Relaxed structures: Fm-3m ScS(100) on C2/c BiVO4(010)

2 cells of ScS(100) on 1 of BiVO4(010), with [010] along [001]; the film is strained by −1.7% and −1.8% in the plane and +0.7% along its normal. The learned potential PET-MAD placed the film on the substrate, for up to three pairs of terminations. DFT then relaxed up to 6 Å on each side of the interface, with the rest of the substrate held and the rest of the film rigid, and the same atoms of each slab alone.

The interface (8 Bi, 32 O, 10 S, 10 Sc and 8 V atoms), relaxed in r2SCAN+rVV10:
68
Lattice="5.1104 0 0 0.0016 5.1177 0 0 0 48" pbc="T T F"
O 2.017 1.145 6.627
O 0.517 3.979 6.632
V 1.276 0.001 7.569
Bi 3.841 2.563 7.603
O 5.075 0.831 8.475
O 2.606 4.291 8.455
O 2.585 1.801 9.414
O 5.09 3.321 9.407
V 1.279 2.558 10.31
Bi 3.837 5.117 10.312
O 1.96 3.794 11.25
O 0.594 1.327 11.256
O 3.12 1.288 12.358
O 4.547 3.829 12.358
Bi 1.278 0 13.275
V 3.834 2.559 13.28
O 0 1.835 14.196
O 2.557 3.282 14.196
O 2.556 0.724 15.234
O 0.001 4.394 15.234
V 3.833 0 16.15
Bi 1.278 2.559 16.155
O 4.546 1.271 17.072
O 3.121 3.847 17.072
O 1.991 1.271 18.14
O 0.566 3.847 18.14
V 1.278 0 19.062
Bi 3.834 2.559 19.057
O 0.001 0.724 19.978
O 2.556 4.394 19.978
O 2.555 1.835 21.016
O 0.001 3.282 21.016
Bi 3.833 0 21.937
V 1.278 2.559 21.932
O 0.565 1.288 22.854
O 1.992 3.83 22.854
O 3.12 1.303 23.96
O 4.544 3.817 23.961
Bi 1.279 0.003 24.753
V 3.833 2.56 24.891
O 0.044 1.795 25.798
O 2.516 3.332 25.801
O 2.602 0.832 26.799
O 5.071 4.298 26.818
Bi 1.278 2.564 27.5
V 3.829 0.009 27.714
O 4.707 1.133 28.733
O 2.934 4.017 28.734
S 2.485 1.321 30.826
Sc 5.034 1.276 30.753
S 0.042 3.835 30.828
Sc 2.602 3.881 30.753
Sc 2.518 1.31 33.447
S 5.08 1.292 33.441
Sc 0.007 3.848 33.447
S 2.555 3.866 33.441
S 2.539 1.3 36.07
Sc 5.094 1.3 36.07
Sc 2.54 3.859 36.07
S 5.095 3.859 36.07
S 5.092 1.294 38.618
S 2.537 3.853 38.618
Sc 2.538 1.294 38.718
Sc 5.094 3.853 38.718
Sc 5.091 1.296 41.083
Sc 2.536 3.855 41.083
S 2.536 1.296 41.423
S 5.092 3.855 41.423

The strained slab of Fm-3m ScS(100) alone (10 S and 10 Sc atoms), relaxed in r2SCAN+rVV10:
20
Lattice="5.1104 0 0 0.0016 5.1177 0 0 0 24" pbc="T T F"
S 2.538 1.306 6.591
S 5.094 3.865 6.591
Sc 5.093 1.306 6.964
Sc 2.539 3.865 6.964
Sc 2.539 1.306 9.297
Sc 5.095 3.865 9.297
S 5.094 1.306 9.452
S 2.54 3.865 9.452
S 2.54 1.31 12.004
Sc 5.095 1.31 12.004
Sc 2.541 3.869 12.004
S 5.096 3.869 12.004
S 5.092 1.303 14.552
S 2.538 3.862 14.552
Sc 2.538 1.303 14.653
Sc 5.094 3.862 14.653
Sc 5.091 1.305 17.017
Sc 2.537 3.864 17.017
S 2.536 1.305 17.357
S 5.092 3.864 17.357

The interface (8 Bi, 32 O, 10 S, 10 Sc and 8 V atoms), relaxed in r2SCAN+rVV10:
68
Lattice="5.1104 0 0 0.0016 5.1177 0 0 0 48" pbc="T T F"
O 2.406 1.825 6.612
O 0.123 3.327 6.641
V 1.275 2.559 7.568
Bi 3.843 5.098 7.599
O 0.452 1.229 8.454
O 2.111 3.873 8.465
O 3.075 1.259 9.41
O 4.592 3.86 9.411
Bi 1.28 0.001 10.314
V 3.83 2.558 10.31
O 5.068 1.871 11.25
O 2.597 3.245 11.255
O 2.556 0.724 12.342
O 0.001 4.394 12.342
V 3.833 0 13.258
Bi 1.278 2.559 13.263
O 4.546 1.271 14.179
O 3.121 3.847 14.179
O 1.991 1.271 15.247
O 0.566 3.847 15.247
V 1.278 0 16.169
Bi 3.834 2.559 16.164
O 0.001 0.724 17.085
O 2.556 4.394 17.085
O 2.555 1.835 18.124
O 0.001 3.282 18.124
Bi 3.833 0 19.045
V 1.278 2.559 19.04
O 0.565 1.288 19.962
O 1.992 3.83 19.962
O 3.12 1.288 21.029
O 4.547 3.829 21.029
Bi 1.278 0 21.946
V 3.834 2.559 21.951
O 0 1.835 22.867
O 2.557 3.282 22.867
O 2.574 0.717 23.959
O 5.093 4.403 23.959
Bi 1.279 2.56 24.752
V 3.833 0.002 24.889
O 4.597 1.32 25.799
O 3.071 3.801 25.799
O 2.101 1.234 26.815
O 0.456 3.885 26.82
Bi 3.834 2.56 27.502
V 1.278 0.002 27.723
O 0.162 0.893 28.741
O 2.401 4.234 28.74
Sc 0.027 1.225 30.76
S 2.581 1.341 30.834
S 5.094 3.789 30.835
Sc 2.538 3.905 30.76
S 0.012 1.271 33.448
S 2.553 3.86 33.448
Sc 2.57 1.308 33.455
Sc 5.106 3.823 33.455
Sc 0.005 1.286 36.077
S 2.56 1.286 36.077
S 0.005 3.845 36.077
Sc 2.561 3.845 36.077
S 0.002 1.28 38.625
S 2.558 3.839 38.625
Sc 2.558 1.28 38.726
Sc 0.004 3.839 38.726
Sc 0.001 1.282 41.091
Sc 2.557 3.841 41.091
S 2.556 1.282 41.431
S 0.002 3.841 41.431
